Relaxed point defects in PtSeO3 (C2/m)

Each is one defect in a periodic cell, named by the atoms that it adds and removes. Nearby atoms may have rearranged, and its site needn't be the most stable one. Unless it was free, the lattice is the bulk crystal's, which may come from another functional.

One Se vacancy (O30Pt10Se9, charge -4), loosely relaxed in r2SCAN+rVV10:
49
Lattice="-6.6192 -3.4886 -6.1621 3.2314 -6.9773 6.1647 -6.932 -3.4886 6.1725" pbc="T T T"
Se -3.32 -3.48 -2.435
Se -6.73 -6.969 -2.346
O -5.859 -5.59 -1.95
O -8.957 -4.738 -1.699
O -4.637 -3.457 -1.095
O -7.959 -6.925 -0.936
Pt -5.089 -5.16 -0.087
Pt -1.88 -1.919 0.036
Pt -5.225 -8.64 0.061
Pt -8.266 -5.202 0.141
O -2.591 -3.664 0.491
O -5.838 -6.875 0.595
O -12.263 -6.972 1.017
O -0.96 -5.699 1.703
O -7.94 -8.188 1.833
O -4.333 -4.843 1.759
O -10.845 -9.065 1.921
O -7.5 -5.642 1.931
O -5.312 -8.712 2.02
O -1.976 -1.933 1.993
Se -3.351 -3.359 2.186
Se -6.591 -7.165 2.264
Se -6.646 -10.422 3.939
Se -3.544 -6.931 3.88
O -9.435 -8.387 4.24
O -2.565 -8.279 4.176
O -9.261 -5.659 4.193
O 0.903 -4.808 4.216
O -2.524 -5.615 4.252
O -5.915 -9.004 4.525
O -6.045 -4.86 4.547
O -7.941 -10.541 5.25
O -4.548 -6.942 5.388
O 2.045 -7.026 5.655
Pt -8.662 -8.831 6.034
Pt -1.845 -8.718 6.029
Pt -1.814 -5.185 6.104
Pt -8.49 -12.345 6.22
Pt -5.065 -8.682 6.293
Pt -5.117 -5.134 6.306
O -2.257 -6.963 6.954
O -5.543 -10.421 7.211
O -1.379 -9.229 7.924
O -7.614 -11.905 7.995
O -4.252 -8.288 8.094
Se -6.905 -10.451 8.45
Se -3.289 -6.937 8.452
Se -3.823 -10.524 10.356
O -2.858 -9.159 10.66

One Se vacancy (O30Pt10Se9, charge -3, atomic moments summing to 0.9 μB), loosely relaxed in r2SCAN+rVV10:
49
Lattice="-6.6192 -3.4886 -6.1621 3.2314 -6.9773 6.1647 -6.932 -3.4886 6.1725" pbc="T T T"
Se -3.303 -3.488 -2.396
Se -6.729 -6.965 -2.338
O -5.862 -5.585 -1.939
O -8.97 -4.735 -1.695
O -4.632 -3.456 -1.077
O -7.963 -6.924 -0.93
Pt -5.087 -5.167 -0.082
Pt -5.24 -8.656 0.068
Pt -8.264 -5.192 0.136
Pt -1.858 -1.917 0.054
O -2.571 -3.653 0.506
O -5.826 -6.887 0.61
O -12.21 -6.977 0.926
O -0.96 -5.694 1.727
O -7.947 -8.187 1.826
O -4.326 -4.832 1.756
O -10.861 -9.072 1.894
O -7.5 -5.642 1.921
O -5.321 -8.746 2.021
O -1.968 -1.913 2.003
Se -3.351 -3.348 2.191
Se -6.602 -7.167 2.262
Se -6.654 -10.422 3.939
Se -3.549 -6.932 3.875
O -2.583 -8.28 4.184
O -9.236 -5.673 4.204
O 0.886 -4.813 4.218
O -9.438 -8.407 4.264
O -2.545 -5.611 4.254
O -5.955 -8.999 4.541
O -6.019 -4.841 4.507
O -7.943 -10.553 5.311
O -4.58 -6.935 5.398
O 2.115 -7.026 5.696
Pt -1.843 -8.713 6.028
Pt -8.67 -8.836 6.064
Pt -1.814 -5.186 6.098
Pt -8.491 -12.339 6.183
Pt -5.078 -8.685 6.297
Pt -5.082 -5.124 6.257
O -2.271 -6.959 6.945
O -5.551 -10.422 7.216
O -1.375 -9.219 7.917
O -7.637 -11.904 7.973
O -4.255 -8.297 8.089
Se -6.913 -10.457 8.444
Se -3.299 -6.942 8.436
Se -3.825 -10.519 10.34
O -2.857 -9.148 10.626

One Pt vacancy (O30Pt9Se10, charge -2), loosely relaxed in r2SCAN+rVV10:
49
Lattice="-6.6192 -3.4886 -6.1621 3.2314 -6.9773 6.1647 -6.932 -3.4886 6.1725" pbc="T T T"
O -7.624 -4.72 -4.3
Se -6.484 -3.444 -4.044
Se -3.326 -3.465 -2.27
Se -6.781 -6.967 -2.249
O -5.852 -5.619 -1.807
O -2.412 -2.125 -1.806
O -9.409 -4.956 -1.746
O -7.964 -6.994 -0.862
O -4.527 -3.476 -0.876
Pt -5.02 -8.694 -0.017
Pt -8.525 -5.262 0.018
Pt -5.066 -5.214 0
Pt -1.671 -5.205 0.033
Pt -1.685 -1.689 0.031
O -12.415 -7 0.737
O -5.584 -6.963 0.861
O -2.207 -3.447 0.9
O -4.139 -9.001 1.749
O -11.123 -9.133 1.821
O -7.696 -8.339 1.808
O -7.657 -5.624 1.818
O -4.306 -4.818 1.821
O -0.935 -5.61 1.851
Se -6.765 -6.991 2.249
Se -3.394 -3.456 2.269
Se -3.539 -7.012 3.897
Se -7.066 -10.514 4.049
O -5.927 -9.236 4.305
O -2.637 -8.37 4.349
O -2.627 -5.649 4.345
O -5.994 -4.859 4.317
O 0.731 -4.844 4.346
O -9.359 -8.319 4.357
O -4.724 -7.023 5.267
O 2.042 -6.951 5.282
O -8.064 -10.447 5.442
Pt -5.243 -8.781 6.136
Pt -5.261 -5.267 6.136
Pt -1.849 -8.724 6.163
Pt -1.866 -5.252 6.165
O -5.74 -10.497 7.05
O -2.402 -6.992 7.036
O -1.063 -9.075 7.978
O -4.512 -8.349 7.972
O -7.805 -11.821 8.183
Se -3.599 -7.008 8.432
Se -6.933 -10.477 8.489
Se -3.696 -10.458 10.015
O -2.824 -9.115 10.322

One interstitial O atom (O31Pt10Se10, charge -2), loosely relaxed in r2SCAN+rVV10:
51
Lattice="-6.6192 -3.4886 -6.1621 3.2314 -6.9773 6.1647 -6.932 -3.4886 6.1725" pbc="T T T"
Se -6.671 -3.519 -4.017
Se -3.581 -3.466 -2.294
Se -6.862 -6.981 -2.193
O -2.589 -2.156 -1.89
O -5.881 -5.631 -1.844
O -9.066 -4.822 -1.662
O -4.671 -3.469 -0.832
O -7.855 -6.958 -0.701
Pt -1.797 -1.757 -0.082
Pt -5.136 -8.749 -0.045
Pt -5.139 -5.241 -0.003
Pt -8.394 -8.711 0.148
Pt -8.338 -5.167 0.195
O -12.531 -6.98 0.715
O -2.341 -3.515 0.734
O -5.575 -7.006 0.875
O -0.633 -5.406 1.452
O -0.985 -1.398 1.738
O -4.437 -9.178 1.795
O -11.108 -9.105 1.845
O -4.423 -4.814 1.827
O -7.596 -8.344 1.989
O -7.563 -5.638 2.005
Se -0.466 -6.949 2.244
Se -3.38 -3.546 2.225
O -2.353 -6.901 2.323
Se -6.632 -7.002 2.37
Se -3.346 -6.926 3.833
Se -6.979 -3.557 3.842
Se -6.705 -10.454 3.953
O -9.646 -8.365 4.249
O 0.725 -4.844 4.299
O -2.461 -8.302 4.409
O -6.024 -4.87 4.357
O -5.869 -9.092 4.488
O -2.461 -5.558 4.467
O -8.085 -10.471 5.173
O 1.931 -7.005 5.2
O -4.536 -7.006 5.5
Pt -8.649 -12.241 6.026
Pt -8.659 -8.693 5.995
Pt -5.239 -5.296 6.177
Pt -5.097 -8.754 6.331
Pt -1.846 -8.696 6.261
O -2.246 -6.956 7.211
O -5.607 -10.463 7.265
O -7.614 -12.003 7.695
O -1.031 -9.112 8.088
O -4.358 -8.335 8.138
Se -3.528 -6.923 8.534
O -2.94 -9.107 10.43

One interstitial O atom (O31Pt10Se10, charge -1, atomic moments summing to 0.9 μB), loosely relaxed in r2SCAN+rVV10:
51
Lattice="-6.6192 -3.4886 -6.1621 3.2314 -6.9773 6.1647 -6.932 -3.4886 6.1725" pbc="T T T"
Se -6.823 -7.03 -2.279
Se -3.443 -3.486 -2.298
O -5.849 -5.685 -1.912
O -9.021 -4.801 -1.797
O -2.533 -2.135 -1.848
O -4.669 -3.463 -0.926
O -7.909 -6.981 -0.824
Pt -5.12 -8.756 -0.069
Pt -5.153 -5.226 -0.077
Pt -8.28 -5.159 0.047
Pt -1.74 -1.766 -0.041
Pt -8.467 -8.712 0.054
O -5.609 -6.997 0.792
O -2.299 -3.527 0.789
O -12.435 -6.944 0.859
O -0.621 -5.538 1.602
O -4.461 -9.173 1.782
O -4.535 -4.738 1.771
O -0.924 -1.402 1.766
O -11.04 -9.102 1.939
O -7.628 -8.36 1.866
O -7.597 -5.646 1.905
Se -3.462 -10.466 2.22
Se -3.451 -3.51 2.198
Se -6.678 -7.014 2.263
O -2.657 -6.897 2.252
Se -0.941 -6.94 2.549
Se -3.639 -6.922 3.924
Se -6.881 -3.559 3.915
Se -6.715 -10.423 3.951
O -9.497 -8.354 4.327
O 0.72 -4.904 4.277
O -2.642 -8.284 4.355
O -2.653 -5.569 4.407
O -5.977 -4.896 4.45
O -5.801 -9.09 4.457
O 2.026 -7.016 5.246
O -7.957 -10.469 5.281
O -4.568 -6.988 5.615
Pt -8.552 -12.228 6.132
Pt -8.582 -8.714 6.096
Pt -1.883 -8.691 6.169
Pt -5.033 -8.798 6.312
Pt -5.215 -5.254 6.296
O -5.391 -10.486 7.071
O -2.288 -6.96 7.127
O -7.588 -11.87 7.84
O -1.014 -9.047 7.972
O -4.333 -8.348 8.156
Se -3.459 -6.952 8.533
O -2.777 -9.146 10.508

One interstitial Se atom (O30Pt10Se11, charge +2), loosely relaxed in r2SCAN+rVV10:
51
Lattice="-6.6192 -3.4886 -6.1621 3.2314 -6.9773 6.1647 -6.932 -3.4886 6.1725" pbc="T T T"
Se -6.613 -3.496 -3.917
Se -6.865 -7.014 -2.263
Se -3.356 -3.497 -2.179
O -8.967 -4.763 -1.881
O -5.933 -5.66 -1.824
O -2.593 -2.064 -1.715
O -8.056 -7.001 -0.889
O -4.573 -3.573 -0.798
Pt -5.247 -8.742 0.05
Se -3.375 -6.982 0.05
Pt -5.28 -5.266 0.03
Pt -8.454 -5.229 0.007
Pt -1.668 -1.761 0.038
O -5.953 -6.999 0.872
O -12.328 -6.899 0.872
O -2.212 -3.547 0.868
O -10.981 -9.014 1.832
O -4.542 -4.771 1.841
O -0.734 -1.453 1.784
O -4.494 -9.238 1.851
O -7.844 -8.415 1.869
O -7.95 -5.682 1.898
O -0.784 -5.609 1.86
Se -3.464 -3.516 2.248
Se -7.014 -7.023 2.347
Se -6.709 -10.42 3.854
Se -3.547 -7.023 3.915
O -5.902 -9.011 4.324
O -2.54 -5.714 4.307
O -2.724 -8.436 4.374
O -9.2 -8.239 4.394
O -6.062 -4.876 4.396
O 0.666 -4.883 4.37
O -4.702 -6.923 5.332
O -7.739 -10.458 5.35
O 2.105 -6.939 5.391
Pt -8.397 -12.192 6.19
Pt -1.899 -8.778 6.18
Pt -8.433 -8.721 6.194
Pt -5.229 -8.655 6.192
Pt -1.872 -5.285 6.157
Pt -5.185 -5.177 6.187
O -2.408 -7.025 7.003
O -5.633 -10.44 7.068
O -7.722 -11.809 8.04
O -1.008 -9.068 7.964
O -4.552 -8.244 8.042
Se -3.539 -6.941 8.435
Se -6.787 -10.453 8.47
Se -3.628 -10.431 10.149
O -2.55 -9.173 10.548

One interstitial Se atom (O30Pt10Se11, charge +1, atomic moments summing to 0.9 μB), loosely relaxed in r2SCAN+rVV10:
51
Lattice="-6.6192 -3.4886 -6.1621 3.2314 -6.9773 6.1647 -6.932 -3.4886 6.1725" pbc="T T T"
Se -6.607 -3.519 -3.912
Se -6.862 -7.024 -2.254
Se -3.365 -3.473 -2.197
O -8.911 -4.747 -1.891
O -5.925 -5.673 -1.821
O -2.6 -2.041 -1.722
O -8.056 -7.006 -0.878
O -4.586 -3.549 -0.824
Se -3.381 -6.98 0.041
Pt -5.293 -5.256 0.034
Pt -8.454 -5.231 0.013
Pt -1.673 -1.756 0.03
Pt -5.248 -8.77 0.053
O -5.957 -7.016 0.917
O -12.319 -6.922 0.883
O -2.223 -3.514 0.882
O -4.465 -9.246 1.849
O -0.774 -5.581 1.845
O -4.544 -4.765 1.847
O -0.736 -1.47 1.777
O -10.996 -9.026 1.865
O -7.891 -8.427 1.889
O -8.013 -5.708 1.921
Se -3.478 -3.499 2.246
Se -7.05 -7.035 2.371
Se -6.667 -10.41 3.841
Se -3.544 -7.015 3.897
Se -6.838 -3.477 3.978
O -5.842 -9.006 4.312
O -2.703 -8.422 4.342
O -2.534 -5.709 4.291
O -9.223 -8.221 4.388
O -6.028 -4.891 4.402
O 0.651 -4.904 4.379
O -7.741 -10.44 5.309
O -4.673 -6.931 5.339
O 2.106 -6.968 5.357
Pt -8.394 -12.197 6.187
Pt -1.907 -8.764 6.164
Pt -8.437 -8.688 6.184
Pt -5.207 -8.66 6.197
Pt -1.885 -5.29 6.162
Pt -5.167 -5.194 6.202
O -2.423 -7.024 7.012
O -5.635 -10.44 7.071
O -7.74 -11.789 8.038
O -1.04 -9.058 7.963
O -4.552 -8.248 8.065
Se -6.801 -10.437 8.467
Se -3.536 -6.946 8.46
O -2.544 -9.184 10.541

One interstitial Pt atom (O30Pt11Se10, charge +2), relaxed in r2SCAN+rVV10:
51
Lattice="-6.6192 -3.4886 -6.1621 3.2314 -6.9773 6.1647 -6.932 -3.4886 6.1725" pbc="T T T"
Se -6.645 -3.488 -3.946
Se -6.843 -6.98 -2.259
Se -3.354 -3.497 -2.21
O -9.043 -4.81 -1.88
O -5.921 -5.616 -1.816
O -2.558 -2.074 -1.774
O -8.04 -6.996 -0.898
O -4.525 -3.549 -0.797
Pt -5.239 -8.737 0.014
Pt -3.385 -6.982 0.009
Pt -8.467 -5.235 0.001
Pt -5.221 -5.236 0.02
Pt -1.688 -1.75 0.004
O -5.922 -6.984 0.826
O -12.404 -6.923 0.814
O -2.218 -3.531 0.827
O -4.488 -9.199 1.822
O -11.027 -9.029 1.805
O -0.838 -5.616 1.827
O -4.453 -4.812 1.828
O -0.816 -1.426 1.78
O -7.821 -8.39 1.854
O -7.892 -5.657 1.884
Se -3.419 -3.521 2.236
Se -6.967 -7.007 2.321
Se -6.742 -10.439 3.852
Se -3.527 -7.026 3.911
O -5.892 -9.054 4.321
O -2.55 -5.698 4.307
O 0.692 -4.857 4.343
O -2.675 -8.42 4.371
O -9.217 -8.257 4.36
O -6.07 -4.868 4.359
O -4.692 -6.945 5.319
O 2.073 -6.943 5.349
O -7.783 -10.467 5.35
Pt -8.481 -12.214 6.159
Pt -1.873 -8.765 6.187
Pt -8.464 -8.716 6.167
Pt -5.221 -8.68 6.184
Pt -1.866 -5.277 6.15
Pt -5.21 -5.195 6.151
O -2.393 -7.013 7.015
O -5.662 -10.452 7.066
O -7.775 -11.833 7.993
O -1.011 -9.09 7.979
O -4.531 -8.263 8.027
Se -6.851 -10.47 8.433
Se -3.556 -6.935 8.425
Se -3.667 -10.439 10.106
O -2.634 -9.146 10.513

One interstitial Pt atom (O30Pt11Se10, charge +1, atomic moments summing to 0.9 μB), relaxed in r2SCAN+rVV10:
51
Lattice="-6.6192 -3.4886 -6.1621 3.2314 -6.9773 6.1647 -6.932 -3.4886 6.1725" pbc="T T T"
Se -6.647 -3.492 -3.946
Se -6.836 -6.978 -2.262
Se -3.353 -3.493 -2.211
O -8.985 -4.799 -1.892
O -5.928 -5.615 -1.81
O -2.55 -2.07 -1.788
O -8.032 -6.997 -0.891
O -4.527 -3.539 -0.797
Pt -5.239 -8.751 0.011
Pt -3.384 -6.98 0.008
Pt -8.466 -5.236 0.002
Pt -5.234 -5.219 0.048
Pt -1.689 -1.749 0.003
O -12.403 -6.934 0.813
O -2.235 -3.517 0.849
O -5.918 -6.966 0.868
O -4.501 -9.212 1.822
O -11.04 -9.041 1.815
O -0.848 -5.619 1.832
O -0.826 -1.429 1.793
O -7.832 -8.391 1.857
O -7.949 -5.669 1.898
O -4.492 -4.769 1.868
Se -6.987 -6.999 2.331
Se -3.436 -3.493 2.264
Se -6.72 -10.448 3.844
Se -3.526 -7.021 3.902
O -5.879 -9.053 4.318
O -2.559 -5.688 4.304
O -6.055 -4.898 4.347
O 0.702 -4.854 4.337
O -2.663 -8.41 4.361
O -9.204 -8.243 4.359
O -7.786 -10.483 5.309
O -4.684 -6.954 5.318
O 2.087 -6.957 5.324
Pt -8.467 -12.231 6.131
Pt -1.865 -8.751 6.185
Pt -8.462 -8.7 6.17
Pt -5.217 -8.685 6.183
Pt -1.869 -5.273 6.152
Pt -5.219 -5.209 6.152
O -2.401 -7.005 7.016
O -5.67 -10.452 7.06
O -7.768 -11.836 7.988
O -1.028 -9.059 7.991
O -4.523 -8.274 8.031
Se -6.86 -10.472 8.436
Se -3.557 -6.941 8.434
Se -3.649 -10.464 10.078
O -2.594 -9.187 10.474

O in place of one Se atom (O31Pt10Se9, charge -2), loosely relaxed in r2SCAN+rVV10:
50
Lattice="-6.6192 -3.4886 -6.1621 3.2314 -6.9773 6.1647 -6.932 -3.4886 6.1725" pbc="T T T"
O -7.854 -4.802 -4.304
Se -6.672 -6.862 -2.325
Se -3.415 -3.577 -2.268
O -9.181 -4.771 -1.858
O -5.834 -5.498 -1.789
O -7.932 -6.93 -0.969
O -4.462 -3.533 -0.766
Pt -5.307 -8.808 0.016
Pt -1.715 -5.278 0.005
Pt -8.426 -5.181 -0.048
Pt -1.729 -1.801 0.026
Pt -5.077 -5.257 0.06
O -12.116 -6.996 0.9
O -5.69 -7.006 0.904
O -2.238 -3.55 0.937
O -5.226 -9.51 1.838
O -10.941 -9.109 1.822
O -7.891 -8.194 1.812
O -0.869 -5.64 1.801
O -7.671 -5.51 1.796
O -4.298 -4.93 1.893
O -4.147 -10.456 2.034
Se -6.866 -6.922 2.275
Se -3.405 -3.545 2.32
Se -6.896 -10.398 3.91
Se -3.4 -7.081 3.879
O -2.46 -5.704 4.235
O 0.916 -4.696 4.237
O -2.445 -8.402 4.335
O -9.298 -5.798 4.283
O -9.471 -12.546 4.445
O -6.037 -9.005 4.365
O -9.494 -8.469 4.361
O -5.939 -4.77 4.362
O -4.584 -6.984 5.227
O -8.031 -10.461 5.319
O 1.958 -7.031 5.297
Pt -5.164 -8.689 6.131
Pt -1.801 -5.204 6.078
Pt -5.058 -5.126 6.138
Pt -8.51 -12.305 6.191
Pt -1.751 -8.744 6.181
O -5.69 -10.422 7.008
O -2.247 -6.962 6.982
O -4.315 -8.347 7.93
O -7.688 -11.873 8.009
O -1.132 -9.186 8.055
Se -6.857 -10.471 8.414
Se -3.42 -6.98 8.387
Se -3.708 -10.438 10.133

O in place of one Se atom (O31Pt10Se9, charge -1, atomic moments summing to 0.9 μB), loosely relaxed in r2SCAN+rVV10:
50
Lattice="-6.6192 -3.4886 -6.1621 3.2314 -6.9773 6.1647 -6.932 -3.4886 6.1725" pbc="T T T"
O -7.779 -4.813 -4.319
Se -6.669 -6.872 -2.315
Se -3.412 -3.574 -2.246
O -9.187 -4.775 -1.862
O -5.834 -5.506 -1.783
O -7.937 -6.935 -0.963
O -4.467 -3.529 -0.758
Pt -8.429 -5.186 -0.051
Pt -5.269 -8.807 0.026
Pt -1.71 -5.285 0.016
Pt -1.703 -1.802 0.021
Pt -5.071 -5.262 0.059
O -12.075 -6.983 0.83
O -5.683 -7.014 0.902
O -2.22 -3.547 0.924
O -5.138 -9.517 1.848
O -10.97 -9.099 1.804
O -7.873 -8.217 1.808
O -0.884 -5.646 1.817
O -7.678 -5.521 1.789
O -4.287 -4.921 1.886
O -4.067 -10.472 2.028
Se -6.867 -6.929 2.267
Se -3.394 -3.534 2.305
Se -6.884 -10.398 3.899
Se -3.447 -7.064 3.893
O -9.315 -5.777 4.297
O -2.508 -5.689 4.251
O -5.947 -4.775 4.338
O 0.912 -4.709 4.263
O -9.449 -12.556 4.399
O -6.052 -9.007 4.39
O -9.479 -8.462 4.373
O -2.511 -8.391 4.35
O -8.048 -10.484 5.333
O -4.611 -6.959 5.29
O 2.019 -7.026 5.318
Pt -1.811 -5.204 6.083
Pt -5.088 -5.126 6.124
Pt -8.514 -12.301 6.155
Pt -5.183 -8.685 6.162
Pt -1.772 -8.743 6.182
O -5.707 -10.43 7.009
O -2.274 -6.96 6.98
O -7.721 -11.872 7.982
O -1.112 -9.17 8.039
O -4.346 -8.338 7.955
Se -6.873 -10.478 8.408
Se -3.441 -6.969 8.382
Se -3.717 -10.439 10.115

O in place of one Pt atom (O31Pt9Se10, charge -2), loosely relaxed in r2SCAN+rVV10:
50
Lattice="-6.6192 -3.4886 -6.1621 3.2314 -6.9773 6.1647 -6.932 -3.4886 6.1725" pbc="T T T"
O -7.623 -4.815 -4.218
Se -6.549 -3.486 -3.97
Se -6.699 -6.948 -2.224
Se -3.395 -3.447 -2.214
O -5.68 -5.664 -1.782
O -9.092 -4.715 -1.708
O -2.46 -2.121 -1.733
O -7.862 -6.915 -0.824
O -4.603 -3.423 -0.837
Pt -8.454 -8.658 0.011
Pt -5.018 -8.686 0.036
Pt -8.395 -5.175 0.086
Pt -5.077 -5.155 0.085
Pt -1.752 -5.205 0.078
Pt -1.739 -1.769 0.127
O -12.503 -6.999 0.792
O -5.527 -6.941 0.925
O -2.346 -3.487 0.934
O -4.244 -9.058 1.84
O -11.073 -9.029 1.811
O -7.646 -8.348 1.826
O -7.638 -5.651 1.913
O -0.974 -5.609 1.878
O -4.617 -4.605 1.979
Se -6.715 -7.018 2.309
Se -3.564 -3.328 2.483
Se -3.538 -6.926 3.927
Se -7.196 -3.753 3.878
Se -6.979 -10.44 4.107
O -4.669 -2.902 4.19
O -6.002 -9.045 4.395
O -9.438 -8.31 4.402
O -2.63 -8.285 4.356
O -2.648 -5.547 4.377
O -6.243 -5.04 4.362
O 0.768 -4.86 4.383
O -4.718 -6.967 5.31
O 2.045 -6.982 5.39
O -8.042 -10.452 5.452
Pt -5.234 -8.7 6.212
Pt -1.849 -8.647 6.184
Pt -5.329 -5.254 6.176
O -2.418 -6.902 7.003
O -5.674 -10.433 7.139
O -1.045 -8.894 7.995
O -4.468 -8.262 8.042
O -7.8 -11.835 8.128
Se -3.546 -6.904 8.431
Se -6.983 -10.475 8.501
O -2.742 -9.371 10.061

Se in place of one O atom (O29Pt10Se11, charge +2), loosely relaxed in r2SCAN+rVV10:
50
Lattice="-6.6192 -3.4886 -6.1621 3.2314 -6.9773 6.1647 -6.932 -3.4886 6.1725" pbc="T T T"
Se -6.739 -3.549 -4.006
Se -6.861 -6.957 -2.243
Se -3.542 -3.608 -2.154
O -5.931 -5.583 -1.857
O -2.611 -2.229 -1.827
O -8.915 -4.717 -1.691
O -4.695 -3.495 -0.761
O -7.9 -6.917 -0.737
Pt -5.238 -8.783 -0.007
Pt -1.729 -5.339 0.018
Pt -5.265 -5.235 0.018
Pt -1.828 -1.822 -0.023
Pt -8.357 -8.679 0.122
Pt -8.18 -5.119 0.148
O -12.708 -6.992 0.608
O -5.651 -7.019 0.879
O -2.313 -3.593 0.863
Se -10.3 -5.612 1.307
O -11.047 -8.959 1.714
O -4.508 -9.204 1.815
O -0.92 -5.782 1.791
O -4.456 -4.893 1.817
O -1 -1.451 1.773
O -7.715 -8.27 1.996
O -7.494 -5.552 1.988
Se -3.491 -3.564 2.259
Se -6.663 -6.999 2.378
Se -6.737 -10.458 3.949
Se -3.329 -6.888 3.91
O 0.7 -4.809 4.317
O -6.056 -4.733 4.28
O -5.979 -9.015 4.37
O -2.47 -8.275 4.363
O -2.416 -5.557 4.427
O -9.529 -8.437 4.452
O 1.803 -7.044 5.237
O -4.614 -6.874 5.204
O -8.026 -10.523 5.26
Pt -8.74 -12.267 5.991
Pt -5.109 -8.585 6.131
Pt -5.258 -5.17 6.057
Pt -1.849 -8.687 6.243
O -5.399 -10.289 7.12
O -2.276 -6.923 7.115
O -4.465 -8.16 7.972
O -1.144 -9.145 8.072
Se -3.552 -6.82 8.427
Se -6.649 -10.332 8.456
Se -3.894 -10.457 10.036
O -3.209 -8.963 10.433

Se in place of one O atom (O29Pt10Se11, charge -2), loosely relaxed in r2SCAN+rVV10:
50
Lattice="-6.6192 -3.4886 -6.1621 3.2314 -6.9773 6.1647 -6.932 -3.4886 6.1725" pbc="T T T"
Se -6.739 -3.522 -3.874
Se -6.712 -6.892 -2.235
Se -3.346 -3.61 -2.19
O -9.17 -4.845 -1.849
O -5.825 -5.529 -1.737
O -7.893 -6.977 -0.846
O -4.47 -3.498 -0.722
Pt -8.415 -8.734 0.031
Pt -5.097 -8.728 0.009
Pt -8.432 -5.184 -0.008
Pt -1.678 -1.775 -0.011
Pt -5.037 -5.233 0.106
O -12.622 -7.009 0.683
O -5.591 -6.986 0.949
O -2.166 -3.515 0.898
O -11.174 -9.066 1.713
O -7.669 -5.558 1.83
O -4.521 -9.198 1.879
O -7.762 -8.272 1.879
O -0.764 -5.412 1.873
O -4.234 -4.88 1.918
O -4.193 -2.138 1.928
O -0.998 -1.42 1.854
Se -1.12 -8.551 1.995
Se -6.808 -6.937 2.32
Se -3.302 -3.523 2.346
Se -6.891 -10.487 3.844
Se -3.398 -7.044 3.89
O -5.997 -9.102 4.242
O -6.044 -4.788 4.185
O -9.308 -5.741 4.322
O -2.439 -5.713 4.344
O 0.88 -4.736 4.321
O -9.37 -8.46 4.415
O -2.681 -8.449 4.527
O -4.721 -6.931 5.144
O 1.976 -6.981 5.218
O -8.049 -10.475 5.252
Pt -8.751 -12.235 6.008
Pt -5.316 -5.199 6.018
Pt -5.24 -8.687 6.055
Pt -8.51 -8.733 6.214
Pt -1.793 -8.738 6.295
O -5.711 -10.396 6.941
O -2.355 -6.968 7.111
O -4.547 -8.287 7.915
Se -3.673 -6.928 8.407
Se -6.785 -10.243 8.591
Se -3.806 -10.452 9.921
O -2.917 -9.056 10.269

Se in place of one O atom (O29Pt10Se11, charge +1, atomic moments summing to 0.8 μB), loosely relaxed in r2SCAN+rVV10:
50
Lattice="-6.6192 -3.4886 -6.1621 3.2314 -6.9773 6.1647 -6.932 -3.4886 6.1725" pbc="T T T"
Se -6.698 -3.559 -4.001
Se -6.804 -6.957 -2.224
Se -3.524 -3.608 -2.133
O -5.869 -5.596 -1.815
O -2.579 -2.233 -1.815
O -8.978 -4.734 -1.731
O -7.872 -6.921 -0.756
O -4.646 -3.5 -0.719
Pt -5.199 -8.791 0.01
Pt -1.714 -5.333 0.021
Pt -1.786 -1.829 -0.016
Pt -8.382 -8.674 0.095
Pt -5.173 -5.257 0.059
Pt -8.241 -5.119 0.106
O -12.713 -6.99 0.592
O -5.609 -7.032 0.909
O -2.274 -3.586 0.882
Se -10.446 -5.547 1.434
O -11.067 -8.946 1.698
O -4.488 -9.225 1.841
O -0.962 -5.755 1.826
O -0.954 -1.465 1.785
O -7.511 -5.544 1.936
O -4.382 -4.901 1.869
O -7.73 -8.261 1.96
Se -3.442 -3.55 2.285
Se -6.692 -6.982 2.358
Se -6.773 -10.453 3.925
Se -3.34 -6.912 3.903
O -6.061 -4.738 4.25
O 0.741 -4.822 4.339
O -6.003 -9.017 4.358
O -9.492 -8.43 4.443
O -2.48 -8.291 4.385
O -2.434 -5.569 4.4
O -8.056 -10.515 5.236
O 1.825 -7.049 5.235
O -4.621 -6.872 5.192
Pt -8.771 -12.254 5.966
Pt -5.261 -5.162 6.032
Pt -5.149 -8.581 6.125
Pt -1.846 -8.692 6.263
O -5.489 -10.282 7.078
O -2.305 -6.916 7.11
O -4.501 -8.149 7.963
O -1.117 -9.146 8.085
Se -3.58 -6.812 8.415
Se -6.697 -10.335 8.466
Se -3.906 -10.465 10.008
O -3.2 -8.977 10.38

Se in place of one O atom (O29Pt10Se11, charge -1, atomic moments summing to 0.8 μB), loosely relaxed in r2SCAN+rVV10:
50
Lattice="-6.6192 -3.4886 -6.1621 3.2314 -6.9773 6.1647 -6.932 -3.4886 6.1725" pbc="T T T"
Se -6.678 -3.563 -3.949
Se -6.747 -6.91 -2.207
Se -3.413 -3.587 -2.181
O -9.155 -4.842 -1.841
O -2.458 -2.222 -1.84
O -5.842 -5.559 -1.721
O -7.919 -6.992 -0.815
O -4.505 -3.515 -0.714
Pt -8.416 -8.756 0.048
Pt -5.107 -8.744 0.018
Pt -8.45 -5.216 0.005
Pt -1.702 -1.77 -0.028
Pt -5.05 -5.26 0.113
O -12.608 -6.998 0.663
O -2.201 -3.506 0.861
O -5.601 -7.008 0.963
O -11.136 -9.047 1.716
O -7.703 -5.589 1.842
O -0.649 -5.325 1.798
O -0.947 -1.454 1.811
O -4.456 -9.222 1.861
O -7.77 -8.296 1.897
O -4.227 -4.897 1.912
O -4.206 -2.154 1.93
Se -1.257 -8.355 2.041
Se -6.822 -6.957 2.329
Se -3.3 -3.533 2.322
Se -6.87 -10.483 3.848
Se -3.386 -7.051 3.888
O -5.975 -9.097 4.237
O -6.045 -4.817 4.211
O -2.401 -5.741 4.348
O 0.829 -4.763 4.347
O -9.435 -8.442 4.413
O -2.713 -8.475 4.542
O 1.966 -6.985 5.214
O -4.698 -6.922 5.171
O -8.036 -10.453 5.251
Pt -8.733 -12.203 6.031
Pt -5.226 -8.665 6.049
Pt -5.277 -5.202 6.029
Pt -8.514 -8.704 6.181
Pt -1.822 -8.757 6.306
O -5.708 -10.4 6.927
O -2.346 -6.986 7.128
O -4.545 -8.27 7.911
Se -3.657 -6.922 8.413
Se -6.684 -10.17 8.483
Se -3.781 -10.464 9.953
O -2.872 -9.087 10.298
